Relaxed point defects in Ge3Si (P-4m2)

Each is one defect in a periodic cell, named by the atoms that it adds and removes. Nearby atoms may have rearranged, and its site needn't be the most stable one. Unless it was free, the lattice is the bulk crystal's, which may come from another functional.

Co in place of one Ge atom (CoGe35Si12, charge -1, atomic moments summing to 1.5 μB), loosely relaxed in r2SCAN:
48
Lattice="-3.9667 -7.9333 -5.6037 3.9667 -7.9333 5.6037 -7.9333 3.9667 5.6037" pbc="T T T"
Si -5.808 -5.958 -2.897
Si -2.123 -5.95 -2.905
Si -1.979 -9.905 -2.784
Ge -1.977 -7.903 -1.455
Ge -5.954 -4.002 -1.45
Ge -1.984 -3.993 -1.45
Ge -1.958 -11.908 -1.425
Ge -5.955 -7.903 -1.45
Ge 0.002 -15.69 0.049
Ge 0.009 -12.08 0.045
Ge -7.927 -7.934 0.003
Ge -3.963 -7.939 -0.017
Ge -7.93 -3.957 -0.002
Ge -3.969 -3.96 -0.013
Ge -0.011 -3.936 -0.008
Ge 0.007 -9.987 1.433
Ge -3.956 -9.925 1.413
Ge -3.97 -5.954 1.417
Ge 0.001 -5.951 1.428
Ge -7.94 -5.946 1.429
Ge -3.967 -1.98 1.431
Ge 0.007 -1.912 1.442
Co 0.001 -13.884 1.451
Ge -7.97 -1.98 1.461
Si -5.935 -9.921 2.791
Si -1.977 -9.938 2.803
Si 1.987 -9.932 2.812
Si -5.95 -5.951 2.798
Si -1.987 -5.957 2.798
Si 1.974 -5.955 2.798
Si -5.958 -1.979 2.795
Si -1.98 -1.97 2.809
Ge -5.966 -11.894 4.181
Ge -5.964 -7.939 4.17
Ge -1.977 -7.944 4.17
Ge 1.999 -7.935 4.187
Ge -5.947 -3.968 4.164
Ge -1.971 -3.97 4.165
Ge -5.951 0.003 4.173
Ge -3.968 -7.951 5.602
Ge 0.002 -7.922 5.611
Ge -7.938 -3.991 5.595
Ge -3.962 -3.97 5.602
Ge 0.012 -3.99 5.605
Ge -3.966 -5.961 7.033
Ge -3.967 -1.99 7.034
Ge 0.032 -5.952 7.077
Si -1.982 -5.951 8.405

Co in place of one Ge atom (CoGe35Si12, charge +1), loosely relaxed in r2SCAN:
48
Lattice="-3.9667 -7.9333 -5.6037 3.9667 -7.9333 5.6037 -7.9333 3.9667 5.6037" pbc="T T T"
Ge -3.936 -7.873 -5.513
Si -2.191 -5.962 -2.951
Si -5.722 -5.96 -2.92
Ge -5.903 -7.926 -1.468
Ge -2.012 -7.932 -1.47
Ge -5.889 -3.989 -1.47
Ge -2.011 -3.985 -1.473
Ge -1.948 -11.903 -1.397
Ge -3.954 -11.9 0
Ge -7.903 -7.93 -0.032
Ge -3.958 -7.944 0.001
Ge -7.894 -3.987 -0.041
Ge -3.953 -3.971 0.003
Ge 0.027 -11.944 0.088
Co 0.001 -13.879 1.327
Ge -3.948 -9.925 1.442
Ge -7.921 -5.959 1.409
Ge -3.96 -5.962 1.432
Ge 0.013 -5.949 1.446
Ge -7.989 -1.997 1.412
Ge -3.982 -1.979 1.429
Ge -0.002 -2.01 1.447
Ge 0.024 -9.887 1.464
Si -5.943 -9.914 2.805
Si -1.963 -9.912 2.81
Si -9.9 -5.956 2.787
Si -1.976 -5.951 2.803
Si -5.952 -5.949 2.799
Si -5.977 -1.986 2.79
Si -1.989 -1.991 2.8
Ge -5.942 -11.89 4.187
Ge -5.947 -7.938 4.186
Ge -1.97 -7.929 4.183
Ge 2.016 -7.91 4.213
Ge -5.94 -3.968 4.159
Ge -1.974 -3.973 4.175
Ge -5.933 -0.001 4.155
Ge -7.936 -0.021 5.545
Ge -3.959 -7.941 5.602
Ge 0.012 -7.928 5.608
Ge -3.96 -3.969 5.6
Ge -7.939 -3.947 5.554
Ge -3.934 -5.953 7.03
Ge 0.082 -5.941 7.042
Ge -3.943 -1.984 7.018
Si -5.91 -5.941 8.415
Si -1.943 -5.949 8.406
Si -5.92 -1.972 8.403

Co in place of one Ge atom (CoGe35Si12, charge -3, atomic moments summing to 1.5 μB), loosely relaxed in r2SCAN:
48
Lattice="-3.9667 -7.9333 -5.6037 3.9667 -7.9333 5.6037 -7.9333 3.9667 5.6037" pbc="T T T"
Si -5.897 -5.952 -2.967
Si -1.981 -9.923 -2.787
Ge -5.968 -7.89 -1.504
Ge -1.957 -7.883 -1.5
Ge -5.978 -4.017 -1.501
Ge -1.96 -4.009 -1.494
Ge -1.904 -11.897 -1.386
Ge -3.964 -7.938 -0.059
Ge -3.967 -3.975 -0.063
Ge -7.916 -7.937 0.003
Ge -0.009 -7.949 -0.001
Ge -7.929 -3.954 -0.009
Ge -0.009 -3.95 0.003
Ge 0.005 -15.617 0.191
Ge -0.007 -12.153 0.197
Ge -0.006 -9.974 1.385
Ge -3.985 -9.916 1.401
Ge -3.967 -5.956 1.392
Ge 0.024 -5.952 1.423
Ge -7.929 -5.941 1.431
Ge -3.933 -1.995 1.392
Ge 0.036 -1.928 1.387
Ge -7.9 -1.98 1.454
Co -0.005 -13.889 1.624
Si -9.985 -1.975 2.643
Si -5.945 -9.916 2.829
Si -1.988 -9.926 2.777
Si 1.94 -9.911 2.817
Si -5.935 -5.969 2.805
Si -1.982 -5.957 2.782
Si 1.979 -5.954 2.842
Si -5.901 -1.982 2.788
Si -1.948 -1.98 2.777
Ge -6.014 -11.898 4.22
Ge -6.021 -7.932 4.218
Ge -1.988 -7.945 4.152
Ge 2.061 -7.943 4.214
Ge -5.941 -3.97 4.16
Ge -1.979 -3.964 4.15
Ge -5.946 -0.002 4.169
Ge -3.975 -7.942 5.599
Ge 0.01 -7.924 5.584
Ge -3.963 -3.97 5.616
Ge 0.009 -3.989 5.591
Ge -3.998 -5.963 7.049
Ge -0.048 -5.959 7.056
Ge -3.974 -1.982 7.052
Si -2.019 -5.938 8.42

Co in place of one Ge atom (CoGe35Si12, charge -2, atomic moments summing to 2.2 μB), loosely relaxed in r2SCAN:
48
Lattice="-3.9667 -7.9333 -5.6037 3.9667 -7.9333 5.6037 -7.9333 3.9667 5.6037" pbc="T T T"
Si -5.785 -5.952 -2.904
Si -2.153 -5.944 -2.905
Si -1.99 -9.911 -2.794
Ge -5.949 -7.901 -1.466
Ge -1.98 -7.895 -1.469
Ge -5.956 -4.004 -1.463
Ge -1.98 -3.999 -1.467
Ge -1.94 -11.89 -1.415
Ge -7.921 -7.937 -0.001
Ge -3.964 -7.945 -0.015
Ge -0.011 -7.937 -0.005
Ge -7.933 -3.954 -0.005
Ge -3.966 -3.96 -0.021
Ge -0.01 -3.96 -0.005
Ge 0 -15.748 0.094
Ge 0.002 -12.023 0.1
Co -0.001 -13.889 1.422
Ge -3.967 -9.923 1.428
Ge 0.004 -9.939 1.406
Ge -7.938 -5.944 1.424
Ge -3.965 -5.95 1.41
Ge 0.012 -5.95 1.43
Ge -3.963 -1.984 1.422
Ge 0.008 -1.962 1.409
Ge -7.985 -1.984 1.466
Si -5.947 -9.921 2.819
Si -1.973 -9.928 2.804
Si 1.972 -9.923 2.806
Si -5.944 -5.952 2.797
Si -1.984 -5.957 2.8
Si 1.982 -5.953 2.825
Si -5.956 -1.981 2.79
Si -1.972 -1.978 2.803
Ge -5.982 -11.912 4.188
Ge 2.024 -7.95 4.187
Ge -5.986 -7.925 4.183
Ge -1.982 -7.943 4.174
Ge -5.949 -3.965 4.162
Ge -1.974 -3.969 4.167
Ge -5.948 -0.002 4.166
Ge -3.977 -7.95 5.605
Ge 0.014 -7.924 5.604
Ge -3.965 -3.971 5.61
Ge 0.014 -3.987 5.609
Ge -3.967 -5.964 7.036
Ge -3.969 -1.985 7.042
Ge 0.048 -5.958 7.069
Si -1.969 -5.95 8.4

Co in place of one Ge atom (CoGe35Si12, atomic moments summing to 0.8 μB), loosely relaxed in r2SCAN:
48
Lattice="-3.9667 -7.9333 -5.6037 3.9667 -7.9333 5.6037 -7.9333 3.9667 5.6037" pbc="T T T"
Ge -3.95 -7.813 -5.473
Si -5.867 -5.964 -2.978
Ge -5.941 -7.914 -1.499
Ge -1.995 -7.917 -1.486
Ge -5.932 -4.011 -1.498
Ge -1.995 -4.015 -1.488
Ge -1.946 -11.922 -1.379
Ge -3.972 -7.938 -0.038
Ge -7.906 -3.989 -0.03
Ge -3.968 -3.991 -0.038
Ge 0.014 -12.021 0.129
Ge -3.972 -9.92 1.413
Ge -7.924 -5.966 1.419
Ge -3.976 -5.969 1.415
Ge 0.011 -5.96 1.441
Ge -7.903 -2.002 1.421
Ge -3.955 -1.999 1.399
Ge 0.016 -1.996 1.449
Co -0.009 -13.889 1.455
Ge 0.001 -9.922 1.466
Si -10.007 -2.001 2.606
Si -5.948 -9.921 2.809
Si -1.996 -9.919 2.799
Si 1.986 -9.914 2.835
Si -9.894 -5.968 2.813
Si -5.953 -5.968 2.81
Si -1.988 -5.958 2.786
Si -5.925 -1.999 2.784
Si -1.982 -1.995 2.787
Ge -5.971 -11.889 4.208
Ge -5.968 -7.955 4.207
Ge -1.986 -7.933 4.167
Ge 2.015 -7.914 4.233
Ge -5.94 -3.978 4.161
Ge -1.987 -3.978 4.161
Ge -5.939 -0.014 4.154
Ge -3.961 -7.946 5.609
Ge -0.011 -7.927 5.606
Ge -7.942 -3.973 5.565
Ge -3.966 -3.977 5.607
Ge -0.01 -3.978 5.599
Ge -7.936 -0.018 5.558
Ge -3.949 -0.005 5.581
Ge -3.982 -5.958 7.044
Ge -3.957 -1.991 7.026
Ge -0.038 -5.945 7.053
Si -2.015 -5.949 8.426
Si -5.934 -1.984 8.413
